Relaxed structures from a DFT study of an O vacancy near the interface of amorphous HfO2 on amorphous Al2O3

They can include metastable forms and reference structures, such as a clean host or a free molecule. Learned potentials proposed many of the starting structures, and made any amorphous part.

A reaction's end (Al52H2Hf40O157), relaxed in r2SCAN:
251
Lattice="11 0 0 0 11 0 0 0 23.3476" pbc="T T T"
Al 3.32 7.163 0.013
O 0.771 4.52 0.148
Hf 0.061 6.557 0.241
Hf 1.208 9.504 0.341
Hf 4.711 2.303 0.442
O 2.434 0.17 0.535
O 9.688 3.079 0.509
O 3.765 5.457 0.528
O 7.133 7.272 0.611
Hf 8.184 1.845 0.811
Hf 4.529 9.994 0.968
Hf 8.083 8.949 1.101
O 1.76 7.606 1.161
O 10.069 8.232 1.156
O 4.436 7.829 1.323
O 8.609 10.985 1.479
O 7.49 4.984 1.575
O 1.004 1.94 1.68
Hf 5.367 5.823 1.846
O 6.325 9.831 1.804
O 4.414 1.162 2.013
O 5.077 3.764 1.957
O 10.202 5.647 2.014
Hf 0.084 3.772 2.148
O 0.898 9.852 2.356
O 7.068 1.767 2.619
O 3.453 9.938 2.648
Hf 2.355 0.722 2.76
O 1.654 4.406 3.046
Hf 2.906 7.998 3.061
Hf 10.677 8.322 3.153
O 8.449 9.033 3.177
Hf 8.438 5.262 3.319
O 3.916 6.282 3.324
Hf 7.385 10.896 3.377
O 9.549 3.478 3.525
O 6.607 6.464 3.485
Hf 5.284 2.632 3.662
O 1.195 7.167 3.694
O 3.476 1.828 4.141
O 9.42 6.954 4.186
O 7.09 3.972 4.335
O 1.254 0.853 4.445
O 8.964 0.56 4.492
O 4.501 4.225 4.612
Hf 2.593 5.169 4.607
Hf 7.455 7.929 4.734
O 6.355 9.751 4.733
O 3.201 8.533 4.95
Hf 8.386 2.513 5.049
O 10.773 9.15 4.978
O 6.445 1.558 5.145
Hf 10.762 0.101 5.488
O 1.893 3.518 5.572
Hf 5.702 5.551 5.638
O 7.731 6.053 5.766
O 5.742 7.582 5.855
O 1.301 6.052 6.047
Hf 4.624 9.275 6.024
O 4.162 0.256 6.075
Hf 2.618 1.631 6.102
O 10.029 5.078 6.13
Hf 10.498 7.176 6.098
O 10.279 2.088 6.188
O 8.575 8.6 6.225
O 3.794 5.872 6.456
O 1.404 0.018 6.838
O 8.082 3.17 6.908
O 4.32 2.805 6.997
Hf 0.612 4.121 7.01
Hf 5.637 1.232 7.173
O 0.892 8.202 7.324
O 9.888 10.617 7.409
O 7.715 0.814 7.493
O 6.251 4.999 7.518
Hf 8.398 5.104 7.492
Hf 7.909 9.827 7.584
Hf 2.531 6.946 7.657
O 5.865 10.111 7.689
O 1.582 2.428 7.837
O 3.679 8.69 7.839
O 9.569 6.915 7.869
Hf 9.404 1.795 8.084
O 10.043 3.806 8.429
O 1.476 5.325 8.4
Hf 0.628 9.93 8.368
Hf 4.86 4.027 8.626
O 3.838 0.777 8.659
O 5.976 2.335 8.913
O 4.091 5.9 9.285
O 10.966 0.816 9.369
O 8.373 9.244 9.378
Hf 4.26 9.921 9.42
O 8.342 5.476 9.548
Hf 2.192 1.65 9.608
O 3.158 3.513 9.697
O 2.101 10.336 9.754
O 2.195 7.303 9.93
Hf 9.407 7.326 9.874
O 10.966 8.68 9.927
O 8.814 2.181 9.987
O 5.777 8.442 10.016
Hf 2.147 5.229 10.291
O 5.829 10.939 10.43
Hf 9.53 4.049 10.524
O 0.737 3.798 10.565
O 5.642 3.995 10.733
Hf 5.585 1.893 10.863
Hf 4.522 7.122 10.858
O 10.488 6.041 11.025
Hf 7.225 9.598 11.074
O 3.696 1.493 11.242
O 3.619 8.94 11.23
Hf 10.167 0.829 11.288
Hf 1.5 8.877 11.357
O 8.335 7.851 11.49
O 1.252 1.446 11.579
O 8.226 0.266 11.769
O 3.193 5.934 12.001
O 10.11 2.69 12.107
O 8.179 4.426 12.092
Al 6.449 4.718 12.102
O 6.102 6.469 12.055
O 10.955 10.11 12.111
Al 0.816 3.172 12.227
Al 2.712 1.188 12.715
O 6.473 2.111 12.681
Al 10.727 6.264 12.784
O 1.106 7.436 12.831
H 3.905 3.59 13.018
H 4.642 3.746 12.988
Al 7.468 7.307 12.981
O 6.814 9.073 13.007
O 0.613 4.762 13.119
O 2.112 10.447 13.201
Al 8.116 1.353 13.316
O 2.177 2.879 13.363
O 4.229 0.651 13.649
O 9.051 6.341 13.572
Al 2.764 6.598 13.622
O 9.807 0.744 13.684
Al 0.317 10.669 13.875
Al 8.271 4.561 13.992
O 3.532 8.191 14.001
Al 5.617 1.555 14.178
O 8.598 2.828 14.31
Al 3.563 10.011 14.254
O 4.453 5.878 14.446
O 7.013 0.481 14.496
Al 1.514 4.074 14.69
Al 6.828 9.727 14.659
O 6.759 7.267 14.751
O 0.847 1.185 14.896
Al 10.202 2.119 14.923
Al 5.602 4.657 14.97
Al 4.902 7.536 15.021
O 1.996 5.814 15.063
O 10.809 9.626 15.209
O 5.313 2.861 15.328
O 5.176 9.495 15.286
O 10.836 3.791 15.368
O 8.215 9.178 15.611
O 8.427 5.204 15.81
O 3.037 10.778 15.77
Al 8.214 7.301 15.89
Al 2.182 1.325 16.042
O 2.416 3.173 15.977
O 9.988 7.073 16.206
O 9.635 1.202 16.324
Al 10.255 5.178 16.436
Al 9.322 10.404 16.352
Al 0.064 8.448 16.503
O 4.312 7.351 16.687
Al 2.303 6.259 16.802
O 5.88 4.888 16.852
Al 4.353 10.325 16.977
Al 5.524 2.455 17.098
O 1.638 7.923 17.14
O 5.278 0.779 17.196
Al 7.64 4.66 17.34
O 0.746 5.504 17.336
O 7.269 2.854 17.377
O 7.372 7.193 17.491
Al 8.514 1.644 17.576
O 10.354 9.691 17.634
O 8.017 10.965 17.618
O 2.482 1.541 17.748
Al 2.559 3.381 17.768
Al 5.625 7.647 17.812
O 9.613 4.384 17.946
O 3.202 5.181 17.901
O 5.545 9.374 18.02
O 2.986 10.075 18.2
O 4.421 3.171 18.39
Al 4.92 4.994 18.416
Al 2.139 8.66 18.673
Al 6.906 10.235 18.726
O 1.19 3.543 18.942
Al 0.183 5.043 19.016
O 9.153 2.051 19.139
O 7.641 5.135 19.075
O 5.343 6.593 19.167
Al 10.71 10.376 19.237
Al 2.7 0.509 19.25
Al 8.022 6.976 19.276
O 9.742 6.897 19.51
O 7.664 8.854 19.535
O 0.871 0.633 19.565
Al 8.843 3.845 19.588
O 0.705 8.991 19.67
O 1.137 6.26 19.949
O 3.083 7.924 19.935
O 6.72 0.438 20.091
Al 1.021 2.311 20.198
O 2.775 1.998 20.282
O 5.38 4.441 20.252
Al 4.003 3.22 20.367
O 9.464 10.778 20.394
Al 8.285 1.287 20.538
O 10.293 4.234 20.545
Al 0.026 7.562 20.453
O 3.801 10.651 20.539
Al 2.709 6.313 20.768
O 7.864 3.054 20.87
Al 5.735 6.092 20.975
O 7.284 6.972 21.019
O 3.008 4.538 21.116
Al 3.998 8.896 21.139
Al 7.263 8.709 21.244
Al 5.3 0.324 21.258
O 5.09 2.253 21.41
Al 6.402 3.498 21.641
O 5.68 9.383 21.555
O 4.341 6.975 21.713
O 0.502 2.42 21.911
Al 9.559 10.632 22.142
O 0.084 8.098 22.166
O 8.492 1.016 22.314
Al 10.393 3.877 22.35
O 6.389 5.103 22.415
O 1.954 6.356 22.415
O 8.409 9.314 22.45
O 9.455 5.547 22.72
O 3.13 8.974 22.775
Al 2.523 4.572 22.891
O 0.093 10.963 22.896
O 5.185 0.41 23.038
O 2.843 2.81 23.231
Al 1.367 1.561 23.286
O 6.64 2.733 23.3
Al 7.783 5.745 23.314

A reaction's end (Al52H2Hf40O157), relaxed in r2SCAN:
251
Lattice="11 0 0 0 11 0 0 0 23.3476" pbc="T T T"
Al 3.32 7.165 0.013
O 0.77 4.52 0.153
Hf 0.06 6.556 0.247
Hf 1.204 9.501 0.337
Hf 4.711 2.304 0.441
O 2.432 0.167 0.537
O 9.687 3.08 0.512
O 3.767 5.457 0.526
O 7.132 7.265 0.626
Hf 8.183 1.846 0.813
Hf 4.523 9.995 0.97
Hf 8.079 8.949 1.094
O 1.76 7.605 1.161
O 10.062 8.227 1.158
O 4.433 7.829 1.324
O 8.607 10.984 1.478
O 7.487 4.974 1.585
O 1.001 1.938 1.682
Hf 5.363 5.823 1.847
O 6.322 9.831 1.802
O 4.409 1.16 2.013
O 5.073 3.763 1.956
O 10.196 5.64 2.018
Hf 0.08 3.769 2.151
O 0.893 9.85 2.355
O 7.061 1.763 2.613
O 3.449 9.933 2.655
Hf 2.347 0.716 2.761
O 1.652 4.403 3.046
Hf 2.897 7.992 3.059
Hf 10.668 8.329 3.156
O 8.443 9.03 3.175
Hf 8.436 5.255 3.327
O 3.909 6.277 3.322
Hf 7.379 10.894 3.376
O 9.545 3.472 3.533
O 6.601 6.454 3.49
Hf 5.276 2.626 3.655
O 1.182 7.166 3.688
O 3.464 1.827 4.137
O 9.416 6.95 4.188
O 7.083 3.963 4.341
O 1.243 0.847 4.445
O 8.96 0.558 4.491
O 4.493 4.218 4.607
Hf 2.587 5.161 4.61
Hf 7.451 7.924 4.732
O 6.349 9.742 4.73
O 3.188 8.509 4.954
O 10.765 9.148 4.985
O 6.442 1.543 5.13
Hf 8.382 2.507 5.054
Hf 10.754 0.098 5.494
O 1.877 3.513 5.575
Hf 5.699 5.543 5.627
O 7.73 6.045 5.765
O 5.737 7.571 5.851
O 1.292 6.046 6.045
Hf 4.614 9.258 6.017
O 4.146 0.233 6.055
Hf 2.611 1.625 6.098
O 10.02 5.066 6.138
Hf 10.49 7.166 6.099
O 10.269 2.083 6.205
O 8.569 8.589 6.227
O 3.789 5.853 6.459
O 1.395 0.009 6.841
O 8.074 3.164 6.913
O 4.303 2.776 6.97
Hf 0.599 4.11 7.019
Hf 5.628 1.209 7.143
O 0.882 8.193 7.328
O 9.88 10.607 7.416
O 7.711 0.801 7.475
O 6.243 4.986 7.507
Hf 8.386 5.098 7.498
Hf 7.903 9.816 7.583
Hf 2.525 6.934 7.654
O 5.857 10.094 7.679
O 1.568 2.417 7.835
O 3.675 8.675 7.837
O 9.559 6.901 7.874
Hf 9.383 1.797 8.096
O 1.463 5.322 8.4
Hf 0.617 9.922 8.365
O 10.022 3.805 8.455
O 3.825 0.754 8.642
Hf 4.847 4.014 8.603
O 5.961 2.299 8.867
O 4.086 5.892 9.281
O 10.95 0.815 9.373
O 8.37 9.227 9.376
Hf 4.262 9.905 9.409
Hf 2.199 1.639 9.595
O 8.316 5.473 9.561
O 3.134 3.508 9.672
O 2.094 10.328 9.752
O 2.186 7.295 9.928
Hf 9.395 7.322 9.874
O 10.958 8.673 9.933
O 8.778 2.188 10.004
O 5.783 8.421 10.021
Hf 2.146 5.219 10.289
O 5.844 10.923 10.402
O 0.704 3.829 10.573
O 5.649 3.97 10.62
Hf 9.474 4.056 10.553
Hf 5.614 1.876 10.825
Hf 4.522 7.107 10.86
O 10.447 6.043 11.046
Hf 7.23 9.589 11.075
O 3.721 1.508 11.216
O 3.622 8.932 11.219
Hf 10.186 0.832 11.294
Hf 1.507 8.878 11.342
O 8.314 7.83 11.493
O 1.264 1.472 11.571
O 8.264 0.232 11.773
O 3.189 5.937 12.004
O 10.099 2.708 12.118
Al 6.277 4.634 12.104
O 6.07 6.418 12.103
O 10.982 10.122 12.111
Al 0.821 3.188 12.226
O 8.047 4.418 12.181
O 6.529 2.071 12.641
Al 2.744 1.235 12.703
Al 10.751 6.286 12.784
O 1.121 7.452 12.829
Al 7.446 7.283 12.972
O 6.798 9.068 12.996
O 0.601 4.771 13.126
H 5.146 4.034 13.179
O 2.132 10.49 13.211
Al 8.15 1.346 13.315
O 2.209 2.915 13.346
O 4.268 0.65 13.602
O 9.087 6.332 13.578
Al 2.775 6.623 13.624
O 9.841 0.756 13.688
Al 0.353 10.685 13.879
Al 8.456 4.572 14.011
O 3.546 8.222 13.998
Al 5.651 1.547 14.128
H 6.817 4.84 14.24
Al 3.588 10.041 14.244
O 8.616 2.826 14.331
O 7.037 0.474 14.491
O 4.423 5.924 14.476
Al 1.532 4.095 14.674
O 6.778 7.297 14.746
Al 6.849 9.714 14.652
O 0.872 1.21 14.908
Al 10.229 2.123 14.938
Al 5.363 4.558 14.986
Al 4.913 7.566 15.031
O 1.992 5.839 15.06
O 10.839 9.643 15.212
O 5.198 9.507 15.299
O 5.313 2.777 15.358
O 10.848 3.81 15.367
O 8.241 9.186 15.61
O 8.487 5.209 15.834
O 3.105 10.842 15.763
Al 8.232 7.314 15.892
Al 2.211 1.36 16.037
O 2.451 3.209 15.97
O 10.005 7.093 16.221
O 9.663 1.209 16.336
Al 9.336 10.414 16.359
Al 10.283 5.197 16.469
Al 0.081 8.465 16.506
O 4.293 7.356 16.689
O 5.836 4.859 16.825
Al 2.337 6.283 16.8
Al 4.361 10.332 16.997
Al 5.548 2.417 17.144
O 1.649 7.938 17.145
O 5.334 0.742 17.35
Al 7.604 4.675 17.302
O 0.785 5.514 17.344
O 7.287 2.861 17.368
O 7.356 7.182 17.472
Al 8.535 1.653 17.578
O 10.367 9.701 17.638
O 8.027 10.978 17.612
O 2.506 1.565 17.743
Al 2.572 3.404 17.77
Al 5.613 7.638 17.813
O 3.221 5.185 17.903
O 9.676 4.396 17.982
O 5.524 9.353 18.024
O 2.971 10.09 18.189
O 4.436 3.168 18.405
Al 4.931 4.983 18.43
Al 2.138 8.672 18.681
Al 6.863 10.28 18.694
O 1.219 3.546 18.956
Al 0.207 5.032 19.019
O 7.641 5.138 19.036
O 9.161 2.06 19.143
Al 2.707 0.521 19.246
O 5.343 6.585 19.165
Al 10.713 10.385 19.241
Al 8.01 6.996 19.261
O 9.721 6.941 19.522
O 7.634 8.882 19.503
O 0.876 0.646 19.552
Al 8.854 3.862 19.578
O 0.71 9.004 19.683
O 3.088 7.927 19.932
O 1.128 6.27 19.955
O 6.721 0.452 20.097
Al 1.027 2.314 20.206
O 2.78 1.996 20.295
O 5.384 4.445 20.263
Al 4.004 3.222 20.38
O 9.468 10.788 20.397
Al 8.287 1.298 20.538
Al 0.019 7.574 20.459
O 3.805 10.653 20.531
O 10.303 4.239 20.554
Al 2.705 6.319 20.769
O 7.869 3.07 20.864
Al 5.736 6.101 20.98
O 7.275 6.991 20.998
O 3.007 4.542 21.117
Al 3.999 8.9 21.139
Al 7.262 8.731 21.216
Al 5.301 0.327 21.26
O 5.093 2.259 21.421
Al 6.409 3.506 21.645
O 5.679 9.39 21.558
O 4.339 6.979 21.714
O 0.502 2.419 21.916
Al 9.555 10.637 22.144
O 0.089 8.103 22.176
O 8.49 1.023 22.314
Al 10.394 3.877 22.353
O 6.4 5.114 22.416
O 1.952 6.356 22.417
O 8.403 9.316 22.442
O 9.455 5.55 22.725
O 3.128 8.976 22.774
Al 2.521 4.573 22.893
O 0.089 10.964 22.899
O 5.181 0.411 23.04
O 2.843 2.811 23.233
Al 1.366 1.559 23.289
O 6.642 2.74 23.302
Al 7.788 5.74 23.332

A reaction's end (Al52H2Hf40O157), relaxed in r2SCAN:
251
Lattice="11 0 0 0 11 0 0 0 23.3476" pbc="T T T"
Al 7.786 5.719 0.038
Al 3.297 7.184 0.026
O 0.755 4.521 0.154
Hf 0.042 6.559 0.274
Hf 1.19 9.523 0.341
Hf 4.708 2.288 0.439
O 2.411 0.182 0.517
O 9.67 3.071 0.513
O 3.759 5.483 0.535
O 7.097 7.25 0.646
Hf 8.168 1.825 0.802
Hf 4.51 10.009 1.002
Hf 8.051 8.947 1.121
O 1.74 7.628 1.165
O 10.023 8.212 1.177
O 4.416 7.854 1.335
O 8.604 10.966 1.441
O 7.471 4.976 1.64
O 0.993 1.957 1.671
O 6.303 9.841 1.841
O 5.058 3.766 1.925
Hf 5.358 5.841 1.871
O 4.388 1.139 1.991
O 10.166 5.619 2.027
Hf 0.046 3.766 2.18
O 0.848 9.899 2.332
O 7.008 1.749 2.531
O 3.402 9.948 2.667
Hf 2.334 0.747 2.762
O 1.627 4.431 3.045
Hf 2.888 8.008 3.093
Hf 10.645 8.393 3.174
O 8.43 9.05 3.198
O 3.891 6.291 3.318
Hf 8.432 5.249 3.397
Hf 7.36 10.928 3.414
O 6.591 6.465 3.545
Hf 5.29 2.649 3.639
O 9.534 3.458 3.571
O 1.16 7.224 3.704
O 3.482 1.851 4.12
O 9.431 6.968 4.2
O 9 0.591 4.428
O 1.252 0.891 4.438
O 7.08 3.939 4.381
O 4.504 4.251 4.579
Hf 2.589 5.153 4.611
Hf 7.498 7.947 4.798
O 6.398 9.748 4.795
O 6.45 1.502 5.014
O 3.242 8.507 4.982
O 10.76 9.196 4.991
Hf 8.389 2.48 5.143
Hf 10.758 0.154 5.492
O 1.876 3.515 5.561
Hf 5.713 5.563 5.621
O 7.765 6.012 5.754
O 5.782 7.579 5.906
O 4.186 0.241 6.044
O 1.306 6.05 6.047
Hf 2.658 1.652 6.103
O 10.023 5.024 6.099
Hf 10.511 7.162 6.102
Hf 4.653 9.267 6.069
O 10.257 2.077 6.264
O 8.64 8.525 6.318
O 3.805 5.856 6.464
O 1.454 0.051 6.805
O 4.375 2.801 6.904
O 8.055 3.193 6.98
Hf 0.604 4.104 7.027
O 7.759 0.83 7.13
Hf 5.679 1.207 7.113
O 0.905 8.222 7.32
O 9.953 10.586 7.399
O 6.267 5.055 7.527
Hf 8.397 5.093 7.493
Hf 2.549 6.965 7.648
Hf 7.97 9.864 7.644
O 5.893 10.168 7.74
O 1.665 2.473 7.833
O 9.706 6.727 7.921
O 3.69 8.718 7.865
Hf 9.303 1.698 8.183
Hf 0.69 9.992 8.317
O 1.497 5.344 8.4
O 10.064 3.818 8.479
Hf 4.874 4.003 8.548
O 3.82 0.809 8.64
O 5.98 2.283 8.847
O 8.115 8.677 9.189
O 0.056 0.954 9.345
O 4.118 5.934 9.289
Hf 4.303 9.989 9.442
Hf 2.23 1.709 9.627
O 3.233 3.549 9.681
O 8.209 5.443 9.683
Hf 9.525 7.369 9.835
O 2.12 10.378 9.774
O 2.216 7.351 9.936
O 10.963 8.767 9.885
O 8.694 2.315 10.026
O 5.748 8.513 10.042
Hf 2.22 5.251 10.269
O 5.801 4.048 10.524
Hf 9.724 3.991 10.527
O 5.865 10.993 10.459
O 0.878 3.754 10.593
Hf 5.752 1.961 10.887
Hf 4.527 7.192 10.856
Hf 7.392 9.69 10.9
Al 7.04 5.134 11.024
O 10.566 5.997 10.989
Hf 10.087 0.747 11.19
O 3.849 1.612 11.31
Hf 1.531 8.954 11.307
O 3.62 9 11.259
O 8.558 7.954 11.535
O 1.359 1.433 11.621
O 8.174 0.365 11.895
O 6.282 6.497 11.868
O 3.211 5.948 11.993
O 10.184 2.652 12.051
O 8.26 4.46 12.088
O 10.938 10.113 12.099
Al 0.9 3.112 12.26
Al 2.803 1.213 12.735
Al 10.78 6.285 12.73
O 6.462 2.198 12.806
O 1.123 7.476 12.787
Al 7.525 7.415 12.884
O 6.872 9.132 12.929
O 0.618 4.756 13.133
O 2.137 10.405 13.186
Al 8.146 1.393 13.376
O 2.226 2.893 13.479
Al 2.671 6.667 13.536
O 9.145 6.337 13.568
O 4.242 0.591 13.725
O 9.85 0.756 13.756
H 6.596 4.205 13.771
Al 0.321 10.641 13.825
Al 8.528 4.596 13.891
O 3.682 8.103 13.876
H 6.495 4.92 14.008
Al 5.619 1.529 14.217
Al 3.633 9.901 14.156
O 8.708 2.884 14.305
O 4.455 5.702 14.435
O 7.045 0.511 14.58
O 6.801 7.173 14.61
Al 6.865 9.742 14.583
Al 1.575 4.196 14.679
Al 4.971 7.371 14.931
O 0.913 1.113 14.981
Al 10.283 2.094 14.971
O 1.92 6.013 15.031
O 10.849 9.604 15.204
O 5.249 9.43 15.264
O 5.208 2.742 15.438
O 10.978 3.746 15.441
Al 4.531 4.402 15.559
O 8.228 9.127 15.554
O 8.398 5.146 15.742
O 3.018 10.396 15.75
Al 8.214 7.247 15.808
O 2.854 3.889 16.024
Al 2.007 0.699 16.226
O 9.971 7.028 16.213
O 9.648 1.185 16.349
Al 9.298 10.379 16.319
Al 10.263 5.15 16.462
Al 0.049 8.407 16.495
O 4.306 7.271 16.602
Al 2.309 6.271 16.839
O 5.676 4.83 16.942
Al 4.381 10.153 16.937
Al 5.469 2.32 17.214
Al 7.49 4.651 17.241
O 1.615 7.922 17.184
O 5.187 0.654 17.317
O 7.204 2.815 17.348
O 0.765 5.492 17.344
O 7.329 7.096 17.393
Al 8.472 1.615 17.551
O 2.437 1.651 17.569
O 10.343 9.688 17.611
O 7.957 10.934 17.556
Al 2.544 3.484 17.787
Al 5.603 7.552 17.764
O 9.63 4.37 17.946
O 5.496 9.264 18.03
O 2.855 10.137 18.15
O 3.178 5.309 18.156
O 4.364 3.152 18.45
Al 4.898 4.986 18.586
Al 2.072 8.682 18.709
Al 6.852 10.201 18.687
O 1.162 3.551 18.933
Al 0.138 5.052 19.029
O 7.581 5.086 18.988
O 9.117 2.02 19.105
Al 2.684 0.536 19.244
O 5.394 6.609 19.198
Al 7.974 6.929 19.237
Al 10.665 10.378 19.229
O 0.837 0.66 19.465
Al 8.805 3.822 19.535
O 9.703 6.848 19.478
O 7.657 8.822 19.469
O 0.636 8.992 19.697
O 3.053 7.935 19.924
O 6.691 0.419 20.043
O 1.076 6.26 19.982
Al 0.951 2.325 20.185
O 2.716 2 20.251
O 5.329 4.457 20.32
Al 3.943 3.211 20.427
O 9.429 10.77 20.388
Al 8.245 1.275 20.515
O 10.249 4.185 20.536
Al 10.952 7.546 20.471
O 3.777 10.652 20.495
O 7.797 3.037 20.799
Al 2.669 6.306 20.756
Al 5.736 6.115 21.038
O 7.295 6.963 20.998
O 2.954 4.532 21.137
Al 3.982 8.886 21.135
Al 5.286 0.301 21.238
Al 7.266 8.703 21.196
O 5.064 2.234 21.399
O 5.674 9.375 21.47
Al 6.385 3.494 21.649
O 4.32 6.985 21.709
O 0.486 2.415 21.908
Al 9.515 10.624 22.148
O 0.023 8.075 22.176
O 8.456 1.019 22.284
Al 10.376 3.879 22.365
O 6.411 5.103 22.432
O 1.941 6.372 22.423
O 8.364 9.304 22.446
O 9.439 5.535 22.732
O 3.123 8.988 22.767
Al 2.506 4.592 22.92
O 0.064 10.951 22.867
O 5.174 0.379 23.017
O 2.845 2.819 23.223
Al 1.362 1.581 23.287
O 6.629 2.725 23.276
